Relaxed structures: P63/mmc Nb2AlC(0001) on Fm-3m Rh(111)

3 cells of Nb2AlC(0001) on 4 of Rh(111), with [01-10] along [10-1]; the film is strained by +0.1% and +0.1% in the plane and +0.1% along its normal. The learned potential PET-MAD placed the film on the substrate, for up to three pairs of terminations. DFT then relaxed up to 6 Å on each side of the interface, with the rest of the substrate held and the rest of the film rigid, and the same atoms of each slab alone.

The interface (6 Al, 6 C, 12 Nb and 24 Rh atoms), relaxed in r2SCAN+rVV10:
48
Lattice="5.3662 0 0 -2.6831 4.6473 0 0 0 38.4" pbc="T T F"
Rh 1.344 0.774 6.809
Rh 4.027 0.774 6.809
Rh 0.002 3.098 6.809
Rh 2.685 3.098 6.809
Rh 0.001 1.547 8.948
Rh 2.684 1.547 8.948
Rh -1.341 3.871 8.948
Rh 1.342 3.871 8.948
Rh 0.006 0.005 11.111
Rh 2.689 0.005 11.111
Rh -1.336 2.328 11.111
Rh 1.347 2.328 11.111
Rh 1.346 0.78 13.303
Rh 4.029 0.786 13.301
Rh 0.004 3.107 13.303
Rh 2.682 3.105 13.303
Rh 0.045 1.552 15.47
Rh 2.691 1.559 15.488
Rh -1.351 3.847 15.475
Rh 1.329 3.911 15.47
Rh 2.591 0.028 17.699
Rh 5.358 0.011 17.739
Rh 4.061 2.26 17.712
Rh 1.387 2.407 17.704
Nb 0.842 1.521 19.927
Nb 3.533 3.146 19.932
Nb 0.916 4.646 19.934
C 2.659 1.557 21.155
C -0.023 3.109 21.17
C 5.343 0.009 21.254
Nb 4.442 1.568 22.45
Nb 1.775 0.011 22.451
Nb 1.759 3.096 22.451
Al 3.555 0.012 24.692
Al 0.871 1.561 24.692
Al 3.555 3.111 24.692
Nb 1.767 0.01 26.925
Nb 4.45 1.559 26.925
Nb 1.767 3.108 26.925
C 5.343 0.01 28.178
C 2.66 1.559 28.178
C -0.023 3.108 28.178
Nb 3.555 0.008 29.412
Nb 0.872 1.557 29.412
Nb 3.555 3.106 29.412
Al 1.779 0.012 31.625
Al 4.462 1.561 31.625
Al 1.779 3.11 31.625

The strained slab of P63/mmc Nb2AlC(0001) alone (6 Al, 6 C and 12 Nb atoms), relaxed in r2SCAN+rVV10:
24
Lattice="5.3662 0 0 -2.6831 4.6473 0 0 0 25.6" pbc="T T F"
Nb 3.534 0.022 6.97
Nb 0.851 1.571 6.97
Nb 3.534 3.121 6.97
C 5.327 0.03 8.146
C 2.644 1.579 8.146
C -0.039 3.128 8.146
Nb 1.753 0.035 9.406
Nb 4.436 1.584 9.406
Nb 1.753 3.133 9.406
Al 3.54 0.034 11.66
Al 0.856 1.583 11.66
Al 3.54 3.132 11.66
Nb 1.752 0.032 13.894
Nb 4.435 1.581 13.894
Nb 1.752 3.13 13.894
C 5.328 0.032 15.146
C 2.645 1.581 15.146
C -0.038 3.13 15.146
Nb 3.54 0.029 16.381
Nb 0.857 1.579 16.381
Nb 3.54 3.128 16.381
Al 1.764 0.033 18.594
Al 4.447 1.582 18.594
Al 1.764 3.132 18.594

The interface (6 Al, 6 C, 12 Nb and 24 Rh atoms), relaxed in r2SCAN+rVV10:
48
Lattice="5.3662 0 0 -2.6831 4.6473 0 0 0 38.4" pbc="T T F"
Rh 1.344 0.774 6.985
Rh 4.027 0.774 6.985
Rh 0.002 3.098 6.985
Rh 2.685 3.098 6.985
Rh 0.001 1.547 9.124
Rh 2.684 1.547 9.124
Rh -1.341 3.871 9.124
Rh 1.342 3.871 9.124
Rh 0.006 0.005 11.287
Rh 2.689 0.005 11.287
Rh -1.336 2.328 11.287
Rh 1.347 2.328 11.287
Rh 1.338 0.779 13.473
Rh 4.029 0.777 13.478
Rh 0.003 3.103 13.485
Rh 2.686 3.11 13.474
Rh 2.691 1.551 15.611
Rh 0.005 1.556 15.661
Rh -1.323 3.875 15.652
Rh 1.349 3.866 15.66
Rh 0.005 0.005 17.873
Rh 2.701 0.034 17.855
Rh 1.37 2.297 17.864
Rh 3.994 2.327 17.855
Al -0.093 1.569 19.849
Al 1.377 3.796 19.85
Al -1.285 3.956 19.849
Nb 2.683 1.556 22.005
Nb 0.001 0.009 22.167
Nb 0 3.106 22.162
C 3.565 0.034 23.349
C 0.925 1.561 23.349
C 3.566 3.082 23.351
Nb 1.796 0.018 24.599
Nb -0.896 1.561 24.599
Nb 1.796 3.106 24.598
Al 0.001 0.008 26.833
Al 2.684 1.557 26.833
Al 0.001 3.106 26.833
Nb 1.79 0.008 29.068
Nb -0.893 1.557 29.068
Nb 1.79 3.106 29.068
C 3.577 0.006 30.319
C 0.894 1.555 30.319
C -1.79 3.104 30.319
Nb -0.002 0.005 31.489
Nb 2.682 1.554 31.489
Nb -0.002 3.103 31.489

The strained slab of P63/mmc Nb2AlC(0001) alone (6 Al, 6 C and 12 Nb atoms), relaxed in r2SCAN+rVV10:
24
Lattice="5.3662 0 0 -2.6831 4.6473 0 0 0 25.6" pbc="T T F"
Al 1.803 0.004 7.011
Al -0.881 1.552 7.011
Al 1.803 3.101 7.011
Nb 2.693 1.548 9.214
Nb 0.01 3.097 9.213
Nb -2.674 4.646 9.213
C 3.59 0.003 10.468
C 0.907 1.552 10.468
C -1.776 3.101 10.468
Nb 1.804 0.007 11.716
Nb -0.879 1.557 11.716
Nb 1.804 3.106 11.716
Al 0.013 0.002 13.94
Al 2.696 1.551 13.94
Al 0.013 3.1 13.94
Nb 1.801 0.002 16.175
Nb -0.882 1.551 16.175
Nb 1.801 3.1 16.175
C 3.588 0 17.426
C 0.905 1.549 17.426
C -1.778 3.098 17.426
Nb 2.693 1.548 18.596
Nb 0.01 3.097 18.596
Nb -2.673 4.646 18.596
